Relaxed structures: amorphous Hf92Mg8 oxide

A learned potential made each cell by melting and quenching, and DFT then relaxed it at 0 K.

A cell of the glass, with its volume free (Hf31Mg3O65), relaxed in r2SCAN+rVV10:
99
Lattice="10.6461 0 0 0 10.6461 0 0 0 10.6461" pbc="T T T"
O 9.403 0.44 0.005
Hf 6.561 6.847 0.073
Hf 3.465 9.621 0.283
O 0.594 2.527 0.459
Hf 9.203 2.314 0.991
Hf 0.194 10.007 0.983
O 8.357 6.805 1.109
O 7.071 9.187 1.195
O 0.304 5.819 1.302
O 3.224 2.86 1.537
O 4.564 0.076 1.558
O 5.601 3.704 1.679
O 2.094 10.609 1.78
O 7.498 1.747 1.907
Hf 1.786 7.063 1.894
O 9.047 3.985 2.051
O 6.015 6.934 2.064
Hf 6.444 0.142 2.158
Hf 1.582 1.958 2.208
O 3.433 5.821 2.392
O 3.478 8.401 2.389
O 10.23 0.957 2.49
O 0.459 8.646 2.477
Hf 7.742 7.901 2.634
Hf 4.087 4.065 2.951
Mg 7.275 3.639 3.055
O 0.992 3.514 3.319
Hf 10.238 5.114 3.306
Hf 4.688 7.05 3.611
O 9.276 7.019 3.634
O 7.843 9.833 3.555
Hf 3.381 10.213 3.555
O 1.154 6.463 3.66
O 5.418 0.237 3.96
O 2.389 1.307 3.993
O 5.558 4.983 4.093
Hf 9.151 0.687 4.364
O 8.364 4.801 4.402
O 6.65 7.563 4.402
Hf 0.146 8.134 4.548
O 7.903 2.251 4.566
O 2.06 9.119 4.696
O 3.354 3.704 4.809
O 4.435 8.766 4.865
O 0.116 4.619 5.34
O 3.747 6.365 5.318
Hf 6.371 9.521 5.295
O 10.416 10.023 5.271
Hf 1.555 3.068 5.365
O 10.496 1.868 5.545
Hf 7.792 6.208 5.653
Mg 9.08 3.429 5.812
O 9.117 7.695 6.029
O 7.94 10.644 5.959
Mg 6.777 1.633 6.127
Hf 4.678 4.642 6.117
O 1.012 7.168 6.067
Hf 2.897 7.973 6.243
O 5.179 2.674 6.516
O 2.502 1.507 6.711
Hf 0.811 0.362 6.825
O 6.5 5.187 6.861
O 6.725 8.276 6.853
O 5.354 10.611 6.878
O 8.923 5.052 7.099
Hf 0.274 5.621 7.237
O 1.483 3.942 7.287
O 8.095 2.47 7.355
O 1.979 9.473 7.442
O 3.939 5.091 7.819
O 4.235 7.902 7.797
Hf 8.551 8.65 7.76
Hf 4.229 1.487 7.851
O 10.117 9.933 8.079
O 1.867 6.796 8.237
O 0.218 1.706 8.312
Hf 7.341 4.022 8.476
O 9.962 7.238 8.463
Hf 5.684 9.158 8.521
O 7.487 10.351 8.569
Hf 8.929 1.08 8.757
Hf 0.98 8.489 8.965
O 5.715 2.861 9.105
O 7.309 7.935 9.216
Hf 1.354 3.291 9.293
O 0.041 4.847 9.253
Hf 3.613 6.43 9.253
O 4.371 10.544 9.328
O 3.157 2.324 9.375
O 8.459 2.765 9.842
O 7.907 5.424 9.78
O 5.251 5.435 10.135
O 1.579 10.107 10.109
O 2.733 4.726 10.165
O 4.894 8.115 10.252
Hf 9.718 6.27 10.369
Hf 4.436 3.577 10.53
O 2.371 7.745 10.563
O 10.358 8.305 10.628

A cell of the glass, with its volume free (Hf32Mg3O67), relaxed in r2SCAN+rVV10:
102
Lattice="10.6799 0 0 0 10.6799 0 0 0 10.6799" pbc="T T T"
O 2.303 5.481 0.007
Hf 1.789 1.945 0.094
O 10.432 5.967 0.188
O 3.271 0.219 0.335
Hf 7.25 2.56 0.262
O 5.001 8.58 0.488
Hf 1.668 9.526 0.548
O 0.488 0.564 0.651
O 8.525 4.205 0.736
O 6.614 6.407 0.707
Hf 3.914 6.693 0.834
O 8.515 8.098 0.844
Hf 9.306 10.002 0.79
O 7.09 10.151 0.829
O 0.412 3.374 0.89
O 5.516 1.355 1.146
O 8.635 1.272 1.443
Hf 8.683 6.204 1.388
Hf 1.121 5.225 1.601
Hf 6.586 8.345 1.825
O 2.99 2.286 1.89
O 4.227 4.928 2.055
O 0.141 9.295 2.093
Hf 3.891 0.405 2.281
Mg 9.195 3.001 2.315
O 7.035 2.916 2.355
O 2.401 6.578 2.427
O 2.672 9.469 2.351
Hf 7.032 0.657 2.731
Hf 5.067 3.282 2.712
O 10.108 5.679 2.771
O 5.427 9.853 2.899
O 7.654 6.808 3.027
O 4.98 7.237 3.027
O 7.977 9.505 3.074
O 1.47 4.24 3.355
Mg 1.911 2.379 3.596
O 5.326 1.486 3.746
Hf 1.113 9.851 3.771
O 2.808 0.62 4.032
Hf 3.265 5.505 3.979
O 0.366 1.122 4.051
O 9.284 3.464 4.207
O 5.959 4.404 4.279
Mg 4.243 8.788 4.283
O 8.287 0.913 4.378
O 3.616 3.374 4.365
Hf 6.356 6.457 4.449
Hf 10.644 4.893 4.649
O 2.301 8.451 4.721
O 10.3 8.965 4.902
Hf 8.363 9.632 5.11
O 1.737 5.875 5.225
O 6.558 8.365 5.173
Hf 4.109 1.478 5.423
Hf 9.781 1.882 5.445
O 4.466 6.411 5.515
O 9.994 6.379 5.812
O 7.576 5.63 5.913
O 4.423 10.2 5.929
O 0.495 3.35 6.032
Hf 6.786 3.763 6.107
Hf 1.008 7.621 6.07
O 7.073 0.033 6.455
O 5.409 2.362 6.66
O 8.234 2.593 6.727
O 2.632 1.578 6.828
O 1.309 9.537 6.826
O 9.702 0.409 6.92
O 8.353 8.645 6.987
Hf 6.106 9.028 7.142
Hf 8.626 6.729 7.316
O 3.449 4.396 7.521
Hf 4.124 6.344 7.591
Hf 3.041 10.227 7.615
Hf 1.736 3.356 7.725
O 2.225 6.942 7.697
O 6.006 4.467 7.82
O 4.228 8.539 7.847
O 6.473 7.039 7.907
O 10.481 7.651 7.945
Hf 7.947 0.883 8.11
Hf 10.589 9.713 8.333
O 0.587 4.943 8.505
Hf 4.835 2.819 8.629
O 4.34 0.639 8.677
O 6.689 9.834 8.852
O 8.525 5.546 8.986
O 0.557 2.463 9.122
O 1.65 10.417 9.144
O 6.4 1.563 9.365
O 8.592 2.601 9.387
O 3.032 2.816 9.436
Hf 6.507 5.641 9.526
Hf 1.095 6.794 9.46
O 9.128 10.59 9.474
O 4.558 6.201 9.583
Hf 9.968 3.985 9.792
O 0.078 8.672 10.185
Hf 5.383 10.443 10.244
O 5.806 3.837 10.283
O 2.534 7.88 10.481

A cell of the glass, with its volume free (Hf31Mg3O65), relaxed in r2SCAN+rVV10:
99
Lattice="10.6174 0 0 0 10.6174 0 0 0 10.6174" pbc="T T T"
Hf 9.651 3.823 0.106
Hf 7.77 6.574 0.13
O 2.14 2.409 0.197
O 7.119 10.297 0.338
O 2.99 10.128 0.376
O 7.7 4.562 0.629
Hf 2.844 4.439 0.723
O 4.784 5.317 0.743
Hf 0.446 6.736 0.662
O 0.761 4.683 0.941
Hf 8.712 0.773 1.028
Hf 3.651 1.28 1.072
O 9.175 7.668 1.203
Hf 6.012 3.538 1.312
O 4.371 8.1 1.252
O 0.969 8.637 1.427
O 6.629 7.243 1.681
O 9.89 2.718 1.773
O 4.055 3.105 1.838
Hf 6.211 9.262 1.819
O 7.294 2.103 2.116
Mg 2.75 9.018 2.083
O 5.067 0.25 2.221
O 10.17 0.116 2.334
Hf 4.807 6.395 2.549
O 2.97 5.468 2.579
O 2.64 0.467 2.791
Hf 9.756 8.781 2.767
O 7.827 10.1 2.758
Mg 0.796 1.495 2.941
O 0.243 6.345 2.869
O 6.004 4.659 2.98
Hf 10.064 4.218 3.379
O 1.309 3.435 3.572
O 3.131 7.728 3.625
O 5.45 8.935 3.857
Hf 7.784 1.604 4.018
O 8.209 7.956 3.992
Hf 4.23 0.175 4.114
O 8.463 5.279 4.191
Hf 1.882 6.121 4.173
O 9.406 2.648 4.335
O 5.167 6.354 4.615
O 0.004 8.511 4.622
O 4.04 2.009 4.821
O 1.187 1.015 4.906
O 8.764 0.092 5.012
O 6.159 0.553 5.035
Hf 6.6 4.93 4.993
O 6.783 2.924 5.078
Hf 7.198 9.348 5.066
O 0.131 5.261 5.216
Hf 2.225 2.792 5.267
O 2.855 4.75 5.437
Hf 9.209 6.862 5.393
Hf 4.15 7.893 5.502
O 3.379 9.776 5.641
Hf 10.608 10.33 5.717
O 2.265 7.21 5.993
O 7.414 6.289 6.361
O 5.816 8.711 6.422
Hf 5.374 2.183 6.511
O 5.425 4.275 6.624
O 8.459 8.62 6.601
O 0.974 2.951 6.812
O 3.396 2.761 7.16
O 8.717 3.72 7.214
Hf 10.47 4.565 7.226
O 10.111 6.623 7.252
O 0.573 9.173 7.304
O 9.922 0.639 7.358
Hf 3.671 4.889 7.373
O 4.45 6.793 7.544
Mg 3.189 10.13 7.599
O 4.748 0.578 7.669
Hf 1.354 7.331 7.822
Hf 6.618 7.508 7.821
O 1.666 5.347 7.948
O 6.681 2.116 8.033
Hf 8.685 1.972 8.16
Hf 9.353 9.301 8.428
O 7.8 10.578 8.407
O 1.954 0.6 8.703
Hf 1.965 2.575 8.72
O 2.748 8.551 8.805
O 10.604 3.232 9.03
Hf 6.026 0.385 9.196
O 8.105 7.888 9.162
O 5.406 8.975 9.24
O 3.355 4.099 9.307
O 6.075 6.451 9.5
O 0.278 8.021 9.536
Hf 4.265 7.42 9.932
Hf 1.33 9.739 10.038
O 9.612 5.767 10.112
O 8.493 2.166 10.161
O 10.004 10.46 10.155
O 5.298 1.779 10.556
O 2.424 6.499 10.551
